Relaxed structures: amorphous Si18Ga11S71

A learned potential made each cell by melting and quenching, and set its density. DFT then relaxed only the atoms.

A cell of the glass (Ga8S55Si14), relaxed in r2SCAN-D3:
77
Lattice="13.1227 0 0 0 13.1227 0 0 0 13.1227" pbc="T T T"
S 1.446 6.843 0.046
Ga 6.495 10.349 0.002
Ga 6.044 0.409 0.276
Si 3.075 5.509 0.621
S 7.572 8.594 0.669
S 10.707 2.777 0.889
S 2.022 3.694 1.052
S 5.381 11.673 1.33
Si 8.874 1.8 1.393
S 10.412 11.044 1.454
S 5.594 2.188 1.712
S 7.306 3.282 1.687
S 4.159 5.83 2.405
S 12.886 0.367 2.551
Si 11.335 1.827 2.69
Si 11.918 11.568 2.859
Ga 2.421 4.556 3.108
S 0.359 10.112 3.056
S 9.463 1.064 3.348
S 12.046 3.54 3.809
S 2.241 2.603 4.515
S 1.215 6.017 4.452
S 8.2 6.594 4.453
S 8.568 8.638 4.68
S 11.071 11.44 4.822
S 5.586 0.952 4.982
Si 12.818 10.211 5.077
Si 0.206 2.855 5.329
S 2.807 6.73 5.472
S 5.274 10.117 5.735
S 7.212 13.083 5.74
S 12.236 8.253 5.836
S 5.606 2.793 5.916
Si 7.079 9.054 6.178
S 1.311 11.032 6.166
S 12.863 1.068 6.365
S 8.112 6.068 6.415
Ga 3.423 2.942 6.471
S 3.539 5.31 6.896
Si 6.279 11.552 6.95
S 0.178 4.18 7.02
S 6.432 7.173 6.963
S 7.983 10.435 7.558
S 11.503 8.758 7.676
S 9.51 2.122 7.845
Si 0.559 2.284 7.933
Ga 0.348 10.995 8.151
S 2.611 1.973 8.312
S 4.934 12.386 8.365
S 11.501 12.056 8.564
S 0.201 8.786 8.837
S 7.798 1.777 8.872
S 3.594 5.633 8.898
S 11.263 5.412 9.348
Ga 10.509 3.333 9.5
S 8.109 13.051 9.714
S 12.732 2.042 9.878
S 1.753 5.6 9.873
S 1.383 12.04 10.033
Si 12.515 12.955 10.138
Si 6.043 12.468 10.224
S 8.232 7.072 10.26
S 2.956 8.889 10.661
Si 9.762 5.757 10.867
Ga 0.95 9.857 10.934
S 6.338 10.5 10.881
S 9.064 3.714 11.177
S 9.886 10.214 11.244
S 5.064 0.795 11.356
Si 2.593 6.931 11.41
S 4.366 5.926 12.075
Ga 9.003 8.246 12.086
S 11.714 13.014 12.075
S 10.581 6.65 12.597
Si 11.276 10.941 12.604
S 13.046 9.799 12.865
S 8.301 0.404 13.094

A cell of the glass (Ga10S57Si14), relaxed in r2SCAN-D3:
81
Lattice="13.3377 0 0 0 13.3377 0 0 0 13.3377" pbc="T T T"
Ga 12.011 7.757 0.166
S 9.349 9.992 0.181
S 0.048 6.07 0.689
S 9.845 7.129 0.938
Si 2.42 12.218 0.887
Ga 7.05 10.477 0.974
S 10.18 5.201 1.343
S 13.057 9.342 1.338
S 3.026 7.742 1.43
S 6.798 12.645 1.401
S 0.455 13.095 1.492
Si 0.919 7.65 1.81
S 6.507 5.848 2.21
S 3.38 11.16 2.395
Ga 8.502 5.162 2.951
S 7.239 9.774 3.083
Si 7.122 11.877 3.355
S 13.319 12.489 3.351
S 5.708 2.66 3.548
Si 3.035 7.203 3.491
Si 5.438 4.781 3.707
S 3.354 5.099 3.731
S 9.843 7.004 3.8
S 0.972 7.405 3.946
S 9.061 3.424 4.212
S 2.622 1.038 4.345
Ga 3.332 12.128 4.408
S 8.757 12.724 4.417
S 0.64 0.928 4.476
S 4.452 8.401 4.558
S 5.585 12.436 4.771
Si 7.128 3.168 5.072
S 8.829 7.648 5.402
S 6.35 5.101 5.619
S 2.103 10.86 5.807
Ga 7.369 13.187 6.133
Si 3.303 9.194 6.178
S 0.001 0.247 6.471
S 10.099 8.898 6.483
S 7.186 2.003 6.788
S 2.107 7.726 7.131
S 4.091 0.141 7.301
S 0.769 1.778 7.599
S 9.789 3.73 7.763
S 4.764 9.506 7.784
S 10.967 7.739 7.93
S 7.427 11.941 7.966
S 11.719 4.221 8.19
S 8.357 5.159 8.625
Ga 5.366 12.32 8.644
Si 3.592 7.963 8.657
Ga 2.609 0.803 8.794
S 4.683 6.192 9.132
S 1.369 5.08 9.278
S 10.953 0.624 9.365
Ga 12.444 2.33 9.369
Si 8.725 3.478 9.77
S 3.587 2.42 9.987
Ga 10.1 8.217 9.971
S 1.688 12.49 9.974
S 7.652 1.741 10.062
S 8.954 10.251 10.256
Si 2.926 6.073 10.376
S 2.576 8.17 10.533
S 12.842 9.953 10.548
Si 1.977 3.57 10.676
S 5.146 12.121 10.841
Si 9.645 1.307 10.888
S 12.099 8.052 11.15
S 0.266 2.48 11.286
S 10.129 3.41 11.319
S 8.588 7.126 11.277
Si 3.129 12.354 11.493
S 12.341 11.36 11.904
Ga 10.118 11.481 11.886
Si 8.144 9.081 11.959
S 2.953 4.878 12.11
S 9.413 0.154 12.598
S 6.189 9.235 12.634
S 2.388 10.741 12.697
S 3.174 0.505 13.074

A cell of the glass (Ga8S57Si15), relaxed in r2SCAN-D3:
80
Lattice="13.2907 0 0 0 13.2907 0 0 0 13.2907" pbc="T T T"
S 10.126 11.826 0.107
Si 11.783 13.224 0.133
S 11.439 8.807 0.178
Si 13.208 7.719 0.364
S 5.923 4.209 0.539
S 8.832 6.166 0.551
S 0.448 12.422 0.635
Si 7.994 4.127 0.777
S 12.706 5.625 0.932
Si 3.091 7.405 1.728
S 1.277 8.603 1.735
Ga 6.129 13.223 1.827
S 11.282 0.896 1.989
S 2.711 5.345 2.164
S 11.125 5.66 2.193
Ga 10.619 9.089 2.243
S 5.415 11.137 2.197
Si 10.116 12.402 2.151
S 8.345 8.724 2.346
S 8.379 3.279 2.635
Ga 6.063 3.39 2.699
S 4.984 1.449 2.965
S 8.252 12.953 3.089
S 4.211 8.281 3.336
S 11.092 10.968 3.383
S 11.171 7.133 3.516
Ga 6.97 11.106 3.773
Si 3.54 5.368 4.159
S 5.576 4.962 4.27
S 7.997 9.176 4.301
S 0.672 12.103 4.584
S 3.208 7.354 4.905
S 0.676 10.169 5.192
S 2.182 4.171 5.305
S 12.238 2.158 5.677
S 2.065 13.154 5.662
S 6.412 11.959 5.865
S 4.774 10.828 6.226
S 12.185 9.842 6.298
S 4.786 1.966 6.399
S 7.762 3.962 6.602
S 9.178 0.723 6.849
Ga 0.707 1.276 6.806
Si 3.291 3.39 6.956
Si 11.093 1.516 7.311
S 10.209 6.744 7.498
Si 5.993 3.282 7.573
S 12.233 6.806 7.619
Si 8.596 2.498 7.912
S 12.817 8.774 7.911
S 4.1 11.532 8.022
S 4.532 4.756 8.053
S 12.438 13.272 8.084
S 1.822 2.596 8.24
S 10.496 3.008 8.729
S 6.931 2.265 9.217
S 6.389 8.941 9.155
Si 4.567 9.969 9.442
S 3.009 8.624 9.638
Ga 9.685 7.17 9.706
S 9.751 9.454 9.96
S 7.464 12.118 10.03
Ga 12.891 13.251 10.324
Si 7.803 10.016 10.376
S 7.816 6.13 10.528
S 1.816 0.335 10.845
S 13.033 10.997 10.856
S 11.107 5.957 11.048
S 4.397 11.511 11.112
S 11.616 1.167 11.725
Si 9.272 5.353 11.84
S 0.74 7.425 11.752
Ga 2.757 8.384 11.874
Si 6.586 11.887 11.937
Si 1.205 11.98 11.981
S 9.049 3.311 12.381
S 7.211 9.958 12.476
S 3.058 10.809 12.563
S 6.503 0.398 12.922
S 4.282 7.587 13.279

A cell of the glass (Ga8S55Si14), relaxed in r2SCAN-D3:
77
Lattice="13.1227 0 0 0 13.1227 0 0 0 13.1227" pbc="T T T"
S 10.32 4.815 0.356
S 3.083 9.209 0.676
S 9.317 11.87 1.322
S 8.567 4.52 1.383
S 8.69 8.517 1.396
S 10.929 1.734 1.761
S 10.002 10.041 1.819
S 12.3 7.56 2.126
S 2.985 1.447 2.265
S 1.996 5.22 2.264
S 0.974 1.686 2.411
S 7.341 1.084 2.456
Ga 9.114 2.722 2.69
S 8.147 12.472 3.042
Si 1.12 3.641 3.338
Si 0.372 6.243 3.261
S 13.033 10.801 3.617
S 4.787 8.122 3.663
Si 12.539 8.759 3.934
S 12.461 4.477 4.025
S 3.795 2.048 4.118
S 8.091 6.829 4.389
S 9.69 12.804 4.607
S 0.956 7.53 4.818
S 9.186 3.074 4.879
S 5.55 4.801 4.871
Si 6 6.897 4.861
S 2.312 3.038 5.067
Ga 11.354 11.011 5.112
S 5.771 11.329 5.138
S 10.8 8.859 5.154
Ga 7.803 4.763 5.269
Ga 4.668 9.371 5.578
S 6.546 1.038 6.456
S 3.072 0.036 6.583
S 2.647 9.64 6.552
Si 5.099 12.52 6.729
Ga 8.592 12.991 6.738
S 5.796 7.755 6.799
S 11.671 12.338 6.904
S 8.165 4.723 7.649
S 8.547 10.99 7.678
Si 2.888 11.33 7.774
S 4.788 3.741 7.901
Ga 7.025 2.749 8.111
S 9.227 1.594 8.151
Si 10.555 11.18 8.363
S 4.919 11.482 8.579
S 11.225 9.251 8.73
S 1.096 7.523 8.769
S 12.34 2.027 9.117
S 1.285 11.524 9.089
S 4.824 5.217 9.181
Ga 7.077 6.023 9.191
Ga 0.207 9.515 9.522
S 7.576 8.154 9.604
Si 10.529 1.168 9.841
S 1.618 4.234 9.817
S 6.023 2.08 10.141
S 10.71 12.225 10.248
Si 0.724 6.15 10.288
Si 12.829 3.598 10.448
S 11.781 5.446 10.398
S 3.461 9.008 10.585
S 7.683 4.785 11.088
S 5.934 3.784 11.189
S 9.6 2.013 11.571
Si 7.193 8.343 11.682
S 0.143 9.75 11.802
Si 1.919 8.69 12.054
S 1.513 6.594 12.224
S 6.324 10.244 12.176
Si 4.622 8.963 12.349
S 12.994 2.834 12.456
S 5.678 7.1 12.527
S 9.124 8.063 12.545
Si 10.976 2.788 13.057

A cell of the glass (Ga10S57Si14), relaxed in r2SCAN-D3:
81
Lattice="13.3377 0 0 0 13.3377 0 0 0 13.3377" pbc="T T T"
S 3.204 11.353 0.247
S 9.14 1.461 0.434
S 0.23 0.317 0.583
Ga 6.673 1.475 0.586
S 1.371 6.539 0.74
S 6.551 12.542 0.71
S 2.911 3.347 0.753
Ga 7.088 6.563 0.816
S 6.1 8.807 1.239
S 11.251 6.16 1.262
Si 4.776 4.122 1.509
S 2.348 10.24 1.742
Si 2.172 4.946 1.94
Si 13.17 6.403 2.204
S 6.079 2.717 2.378
S 8.048 5.9 2.699
Si 9.935 6.829 2.832
S 3.958 5.395 3.035
S 10.009 8.953 3.009
S 0.478 4.601 3.185
S 13.032 11.79 3.255
S 0.084 8.129 3.435
S 3.083 10.985 3.522
S 1.935 1.099 3.902
Si 1.544 12.348 4.145
Si 11.522 8.309 4.401
S 10.771 6.313 4.731
S 9.668 12.23 4.699
Ga 11.773 12.9 4.694
S 5.917 8.515 5.5
S 4.962 0.283 5.913
Si 1.113 1.038 5.879
S 12.328 1.358 5.877
S 11.672 9.684 5.957
S 2.852 6.826 6.31
S 1.472 12.289 6.296
S 7.874 6.18 6.438
S 7.683 8.203 6.556
S 8.512 1.441 6.706
Si 9.196 12.74 6.705
Si 4.824 7.301 6.899
Si 6.666 0.47 7.139
S 2.006 2.391 7.239
S 6.045 5.523 7.195
S 12.605 6.411 7.41
S 7.428 11.818 7.456
Ga 3.822 1.163 7.647
Ga 12.585 8.636 7.744
S 10.919 12.32 8.003
Si 2.446 7.662 8.27
S 1.285 9.404 8.326
S 5.812 1.789 8.67
S 4.459 8.247 8.772
S 12.893 3.57 9.23
S 10.776 8.992 9.22
Si 13.266 5.687 9.258
S 10.243 10.961 9.461
S 2.892 13.056 9.475
S 1.969 6.133 9.694
S 4.473 12.244 10.401
Ga 6.057 0.657 10.727
S 9.63 3.757 10.747
S 8.239 13.283 10.723
S 11.597 0.597 10.882
Si 11.704 4.132 10.904
S 12.022 6.228 10.934
S 7.303 8.044 11.185
S 1.874 0.763 11.386
S 0.121 10.646 11.429
Ga 11.478 11.632 11.488
Ga 9.52 1.697 11.568
S 6.723 10.005 11.592
S 5.641 2.288 12.1
Si 13.146 1.353 12.152
S 8.584 7.522 12.63
Ga 1.282 12.104 12.588
S 12.69 3.331 12.675
S 5.262 9.174 12.842
S 10.133 11.082 13.142
Ga 8.544 12.618 13.103
S 5.547 5.31 13.224

A cell of the glass (Ga8S57Si15), relaxed in r2SCAN-D3:
80
Lattice="13.2907 0 0 0 13.2907 0 0 0 13.2907" pbc="T T T"
Si 5.04 0.766 0.034
S 9.133 3.633 0.143
Ga 1.053 4.625 0.44
S 2.456 6.345 0.64
Si 9.769 1.672 0.726
S 12.157 5.154 0.694
S 7.582 9.993 0.773
Si 2.677 1.571 1.004
S 2.341 9.693 1.075
Ga 9.883 10.233 1.118
S 1.627 12.988 1.108
Si 3.254 11.63 1.239
S 6.481 6.51 1.513
S 1.333 2.908 1.85
S 4.564 1.39 2.02
S 10.169 8.039 2.1
Ga 7.779 8.233 2.192
S 10.274 1.443 2.769
S 10.536 11.153 3.131
S 7.806 4.184 3.154
S 6.102 5.432 3.177
Si 2.831 9.702 3.156
S 4.128 11.367 3.169
S 6.958 12.846 3.296
S 3.745 7.869 3.747
Ga 9.142 13.037 3.702
Si 9.89 9.169 3.932
S 7.818 9.1 4.286
S 1.004 10.048 4.26
S 7.731 3.17 4.912
S 11.095 4.361 5.234
S 11.258 8.354 5.285
Si 6.881 12.829 5.41
Ga 3.01 7.717 5.819
S 0.861 6.607 5.852
Si 9.102 4.433 6.018
S 8.328 6.378 6.047
S 2.522 12.729 6.024
S 8.909 13.062 5.961
Si 1.641 10.776 6.157
S 5.824 11.079 6.163
S 5.552 0.984 6.366
S 11.11 2.636 6.421
S 5.263 4.854 6.774
S 3.431 5.704 6.933
Si 4.462 12.525 6.867
S 2.865 9.442 7.24
S 13.127 11.261 7.263
Ga 10.654 8.762 7.443
Si 6.794 6.206 7.541
S 8.925 10.126 7.688
S 9.621 3.293 7.754
S 0.819 6.657 7.832
S 5.987 8.117 7.806
S 12.712 9.549 8.284
S 13.277 4.883 8.354
S 10.659 6.885 8.71
Si 7.696 8.93 8.921
S 4.382 12.231 9.072
S 7.569 5.296 9.289
S 2.464 12.277 9.72
Si 8.826 7.046 9.76
S 3.572 7.542 10.382
S 1.846 10.397 10.365
Si 13.01 5.28 10.534
S 6.972 10.079 10.525
S 11.203 4.213 10.725
S 13.222 7.295 11.025
S 3.596 9.457 11.005
S 1.45 4.299 11.335
Ga 1.997 6.642 11.8
S 8.959 7.159 11.849
Ga 8.566 9.413 11.987
S 3.484 1.829 12.304
S 10.532 10.532 12.35
S 6.852 1.391 12.397
Si 11.178 3.714 12.828
S 11.657 1.64 12.984
S 4.798 11.939 13.074
S 8.336 0.211 13.271
